Relaxed structures: Ca4N2BrI

Films of Ca4N2BrI with (11-20) faces were cut to different thicknesses. Each has the bulk's composition, and bare surfaces. Indices refer to the conventional cell of the ordered crystal (R-3m). The in-plane lattice was held at the bulk's, and all atoms relaxed.

Ca4N2BrI (R-3m), relaxed in HSE06:
{"group": "R-3m", "cell": {"a": 3.751, "c": 42.548}, "sites": [["Br", "3b", 0, 0, 0.5], ["Ca", "6c", 0, 0, 0.1144], ["Ca", "6c", 0, 0, 0.3913], ["I", "3a", 0, 0, 0], ["N", "6c", 0, 0, 0.2471]]}

The (11-20) surface of Ca4N2BrI (R-3m), 3.7 Å film, relaxed in HSE06:
16
Lattice="14.345 0.0037 0 -0.983 6.4237 0 0 0 14.8566" pbc="T T F"
I -0.491 3.212 5.888
Br 7.172 0.002 6.219
Ca 2.299 0.102 6.688
Ca 8.967 2.555 6.706
Ca 4.395 3.873 6.706
Ca 11.063 6.326 6.688
N 3.338 1.979 7.293
N 10.024 4.448 7.293
N 10.515 1.236 7.564
N 2.847 5.191 7.564
Ca 4.886 0.661 8.151
Ca 11.554 3.114 8.169
Ca 1.808 3.313 8.169
Ca 8.476 5.767 8.151
Br 6.681 3.214 8.637
I 0 0 8.969

The (11-20) surface of Ca4N2BrI (R-3m), 3.7 Å film, relaxed in PBEsol:
16
Lattice="14.1755 0.0007 0 -0.9727 6.3565 0 0 0 14.8566" pbc="T T F"
I -0.486 3.178 5.924
Br 7.088 0 6.253
Ca 2.261 0.052 6.672
Ca 8.849 2.563 6.693
Ca 4.354 3.794 6.693
Ca 10.942 6.305 6.672
N 3.298 1.916 7.296
N 9.905 4.441 7.296
N 10.391 1.263 7.56
N 2.812 5.095 7.56
Ca 4.841 0.616 8.164
Ca 11.428 3.127 8.184
Ca 1.774 3.23 8.184
Ca 8.362 5.741 8.164
Br 6.601 3.179 8.604
I 0 0 8.932

The (11-20) surface of Ca4N2BrI (R-3m), 3.7 Å film, relaxed in r2SCAN:
16
Lattice="14.284 -0.0076 0 -0.9839 6.4296 0 0 0 14.8566" pbc="T T F"
I -0.492 3.215 5.888
Br 7.142 -0.004 6.231
Ca 2.284 0.071 6.678
Ca 8.917 2.569 6.697
Ca 4.383 3.853 6.697
Ca 11.016 6.351 6.678
N 3.324 1.954 7.292
N 9.976 4.468 7.292
N 10.468 1.253 7.564
N 2.832 5.169 7.564
Ca 4.875 0.638 8.159
Ca 11.508 3.137 8.179
Ca 1.792 3.285 8.179
Ca 8.425 5.784 8.159
Br 6.65 3.211 8.626
I 0 0 8.968

The (11-20) surface of Ca4N2BrI (R-3m), 5.6 Å film, relaxed in HSE06:
24
Lattice="14.345 0.0037 0 -0.983 6.4237 0 0 0 16.7132" pbc="T T F"
I -0.491 3.212 5.87
Br 7.172 0.002 6.189
Ca 11.73 0.282 6.562
Ca 9.095 2.693 6.614
Ca 4.267 3.734 6.614
Ca 1.632 6.146 6.562
N 3.437 1.72 6.815
N 9.925 4.707 6.815
I 0 0 8.357
Ca 4.929 0.766 8.357
N 10.425 1.508 8.357
Ca 1.934 2.645 8.357
Br 6.681 3.214 8.357
Ca 11.428 3.782 8.357
N 2.937 4.92 8.357
Ca 8.433 5.661 8.357
N 3.437 1.72 9.898
N 9.925 4.707 9.898
Ca 9.095 2.693 10.099
Ca 4.267 3.734 10.099
Ca 11.73 0.282 10.151
Ca 1.632 6.146 10.151
Br 7.172 0.002 10.525
I -0.491 3.212 10.843

The (11-20) surface of Ca4N2BrI (R-3m), 5.6 Å film, relaxed in PBEsol:
24
Lattice="14.1755 0.0007 0 -0.9727 6.3565 0 0 0 16.7132" pbc="T T F"
I -0.486 3.178 5.942
Br 7.088 0 6.235
Ca 11.601 0.299 6.578
Ca 8.978 2.654 6.629
Ca 4.225 3.703 6.629
Ca 1.602 6.058 6.578
N 3.394 1.696 6.838
N 9.808 4.661 6.838
I 0 0 8.357
Ca 4.887 0.752 8.357
N 10.302 1.494 8.357
Ca 1.89 2.612 8.357
Br 6.601 3.179 8.357
Ca 11.312 3.745 8.357
N 2.901 4.863 8.357
Ca 8.316 5.605 8.357
N 3.394 1.696 9.876
N 9.808 4.661 9.876
Ca 11.601 0.299 10.135
Ca 8.978 2.654 10.085
Ca 4.225 3.703 10.085
Ca 1.602 6.058 10.135
Br 7.088 0 10.478
I -0.486 3.178 10.772

The (11-20) surface of Ca4N2BrI (R-3m), 5.6 Å film, relaxed in r2SCAN:
24
Lattice="14.284 -0.0076 0 -0.9839 6.4296 0 0 0 16.7132" pbc="T T F"
I -0.492 3.215 5.879
Br 7.142 -0.004 6.209
Ca 11.682 0.281 6.559
Ca 9.046 2.684 6.614
Ca 4.254 3.738 6.614
Ca 1.618 6.141 6.559
N 3.423 1.717 6.822
N 9.877 4.705 6.822
I 0 0 8.357
Ca 4.92 0.76 8.357
N 10.378 1.503 8.357
Ca 1.914 2.644 8.357
Br 6.65 3.211 8.357
Ca 11.386 3.778 8.357
N 2.923 4.919 8.357
Ca 8.38 5.662 8.357
N 3.423 1.717 9.891
N 9.877 4.705 9.891
Ca 9.046 2.684 10.1
Ca 4.254 3.738 10.1
Ca 11.682 0.281 10.154
Ca 1.618 6.141 10.154
Br 7.142 -0.004 10.504
I -0.492 3.215 10.834

The (11-20) surface of Ca4N2BrI (R-3m), 7.4 Å film, relaxed in HSE06:
32
Lattice="14.345 0.0037 0 -0.983 6.4237 0 0 0 18.5699" pbc="T T F"
I -0.491 3.212 5.76
Br 7.172 0.002 6.169
Ca 11.728 0.323 6.513
Ca 1.634 6.104 6.513
Ca 9.067 2.72 6.579
Ca 4.295 3.708 6.579
N 3.448 1.687 6.991
N 9.914 4.74 6.991
N 10.429 1.534 8.036
N 2.933 4.893 8.036
I 0 0 8.186
Ca 4.896 0.652 8.337
Ca 1.983 2.698 8.335
Br 6.681 3.214 8.261
Ca 11.379 3.729 8.335
Ca 8.466 5.775 8.337
Ca 11.87 0.517 10.235
Ca 8.958 2.564 10.233
Ca 4.404 3.864 10.233
Ca 1.492 5.91 10.235
Br 7.172 0.002 10.309
I -0.491 3.212 10.384
N 3.425 1.681 10.534
N 9.937 4.746 10.534
N 10.405 1.528 11.579
N 2.957 4.899 11.579
Ca 4.786 0.496 11.99
Ca 8.576 5.932 11.99
Ca 2.126 2.893 12.057
Ca 11.236 3.535 12.057
Br 6.681 3.214 12.401
I 0 0 12.809

The (11-20) surface of Ca4N2BrI (R-3m), 7.4 Å film, relaxed in PBEsol:
32
Lattice="14.1755 0.0007 0 -0.9727 6.3565 0 0 0 18.5699" pbc="T T F"
I -0.486 3.178 5.873
Br 7.088 0 6.251
Ca 11.593 0.324 6.538
Ca 1.61 6.033 6.538
Ca 8.949 2.673 6.604
Ca 4.254 3.685 6.604
N 3.405 1.675 7.024
N 9.797 4.682 7.024
N 10.304 1.512 8.058
N 2.899 4.845 8.058
I 0 0 8.192
Ca 1.934 2.672 8.348
Br 6.601 3.179 8.264
Ca 11.269 3.685 8.348
Ca 4.845 0.657 8.371
Ca 8.358 5.7 8.371
Ca 11.755 0.507 10.222
Ca 8.844 2.522 10.199
Ca 4.358 3.835 10.199
Ca 1.448 5.851 10.222
Br 7.088 0 10.305
I -0.486 3.178 10.378
N 3.385 1.667 10.512
N 9.818 4.69 10.512
N 10.284 1.504 11.546
N 2.919 4.853 11.546
Ca 4.74 0.506 11.966
Ca 2.096 2.855 12.032
Ca 11.107 3.502 12.032
Ca 8.463 5.851 11.966
Br 6.601 3.179 12.319
I 0 0 12.696

The (11-20) surface of Ca4N2BrI (R-3m), 7.4 Å film, relaxed in r2SCAN:
32
Lattice="14.284 -0.0076 0 -0.9839 6.4296 0 0 0 18.5699" pbc="T T F"
I -0.492 3.215 5.777
Br 7.142 -0.004 6.201
Ca 11.677 0.318 6.511
Ca 1.623 6.104 6.511
Ca 9.017 2.706 6.581
Ca 4.283 3.716 6.581
N 3.435 1.688 6.996
N 9.865 4.733 6.996
N 10.381 1.526 8.046
N 2.919 4.896 8.046
I 0 0 8.184
Ca 4.881 0.656 8.349
Ca 1.963 2.696 8.336
Br 6.65 3.211 8.265
Ca 11.338 3.726 8.336
Ca 8.419 5.765 8.349
Ca 11.83 0.511 10.234
Ca 8.911 2.551 10.221
Ca 4.389 3.871 10.221
Ca 1.471 5.911 10.234
Br 7.142 -0.004 10.305
I -0.492 3.215 10.385
N 3.411 1.681 10.524
N 9.889 4.741 10.524
N 10.357 1.519 11.574
N 2.943 4.903 11.574
Ca 4.775 0.501 11.989
Ca 8.525 5.921 11.989
Ca 2.115 2.89 12.059
Ca 11.185 3.532 12.059
Br 6.65 3.211 12.369
I 0 0 12.793

The (11-20) surface of Ca4N2BrI (R-3m), 9.3 Å film, relaxed in HSE06:
40
Lattice="14.345 0.0037 0 -0.983 6.4237 0 0 0 20.4265" pbc="T T F"
I -0.491 3.212 5.733
Br 7.172 0.002 6.162
Ca 11.706 0.351 6.533
Ca 1.656 6.077 6.533
Ca 9.048 2.707 6.62
Ca 4.314 3.72 6.62
N 3.471 1.677 6.867
N 9.891 4.75 6.867
I 0 0 8.162
Ca 4.89 0.747 8.349
N 10.411 1.551 8.256
Ca 2.007 2.574 8.319
Br 6.681 3.214 8.313
Ca 11.355 3.853 8.319
N 2.951 4.877 8.256
Ca 8.472 5.68 8.349
Br 7.172 0.002 10.213
Ca 11.724 0.579 10.213
N 3.426 1.662 10.213
Ca 9.122 2.525 10.213
I -0.491 3.212 10.213
Ca 4.24 3.903 10.213
N 9.936 4.765 10.213
Ca 1.638 5.849 10.213
Ca 4.89 0.747 12.077
Ca 2.007 2.574 12.108
Br 6.681 3.214 12.114
Ca 11.355 3.853 12.108
Ca 8.472 5.68 12.077
N 10.411 1.551 12.17
N 2.951 4.877 12.17
I 0 0 12.265
N 3.471 1.677 13.56
N 9.891 4.75 13.56
Ca 9.048 2.707 13.806
Ca 4.314 3.72 13.806
Ca 11.706 0.351 13.893
Ca 1.656 6.077 13.893
Br 7.172 0.002 14.264
I -0.491 3.212 14.693

The (11-20) surface of Ca4N2BrI (R-3m), 9.3 Å film, relaxed in PBEsol:
40
Lattice="14.1755 0.0007 0 -0.9727 6.3565 0 0 0 20.4265" pbc="T T F"
I -0.486 3.178 5.857
Br 7.088 0 6.246
Ca 11.579 0.362 6.571
Ca 1.624 5.996 6.571
Ca 8.928 2.663 6.656
Ca 4.275 3.694 6.656
N 3.429 1.659 6.903
N 9.773 4.698 6.903
I 0 0 8.203
N 10.288 1.532 8.275
Ca 1.965 2.547 8.338
Br 6.601 3.179 8.347
Ca 11.238 3.81 8.338
N 2.914 4.825 8.275
Ca 4.845 0.739 8.373
Ca 8.358 5.618 8.373
Br 7.088 0 10.213
Ca 11.603 0.577 10.213
N 3.384 1.644 10.213
Ca 9.001 2.491 10.213
I -0.486 3.178 10.213
Ca 4.202 3.866 10.213
N 9.819 4.713 10.213
Ca 1.6 5.78 10.213
Ca 4.845 0.739 12.053
Ca 1.965 2.547 12.088
Br 6.601 3.179 12.08
Ca 11.238 3.81 12.088
Ca 8.358 5.618 12.053
I 0 0 12.224
N 10.288 1.532 12.151
N 2.914 4.825 12.151
N 3.429 1.659 13.523
N 9.773 4.698 13.523
Ca 8.928 2.663 13.771
Ca 4.275 3.694 13.771
Ca 11.579 0.362 13.856
Ca 1.624 5.996 13.856
Br 7.088 0 14.18
I -0.486 3.178 14.569

The (11-20) surface of Ca4N2BrI (R-3m), 9.3 Å film, relaxed in r2SCAN:
40
Lattice="14.284 -0.0076 0 -0.9839 6.4296 0 0 0 20.4265" pbc="T T F"
I -0.492 3.215 5.746
Br 7.142 -0.004 6.192
Ca 11.656 0.347 6.529
Ca 1.645 6.075 6.529
Ca 8.997 2.695 6.622
Ca 4.303 3.727 6.622
N 3.46 1.677 6.871
N 9.841 4.745 6.871
I 0 0 8.162
N 10.363 1.544 8.258
Ca 1.99 2.575 8.318
Br 6.65 3.211 8.324
Ca 11.31 3.847 8.318
N 2.937 4.878 8.258
Ca 4.879 0.745 8.354
Ca 8.422 5.677 8.354
Br 7.142 -0.004 10.213
Ca 11.682 0.574 10.213
N 3.41 1.66 10.213
Ca 9.072 2.516 10.213
I -0.492 3.215 10.213
Ca 4.228 3.906 10.213
N 9.89 4.761 10.213
Ca 1.618 5.848 10.213
Ca 4.879 0.745 12.073
Ca 1.99 2.575 12.108
Br 6.65 3.211 12.102
Ca 11.31 3.847 12.108
Ca 8.422 5.677 12.073
N 10.363 1.544 12.168
N 2.937 4.878 12.168
I 0 0 12.265
N 3.46 1.677 13.555
N 9.841 4.745 13.555
Ca 8.997 2.695 13.805
Ca 4.303 3.727 13.805
Ca 11.656 0.347 13.898
Ca 1.645 6.075 13.898
Br 7.142 -0.004 14.235
I -0.492 3.215 14.68
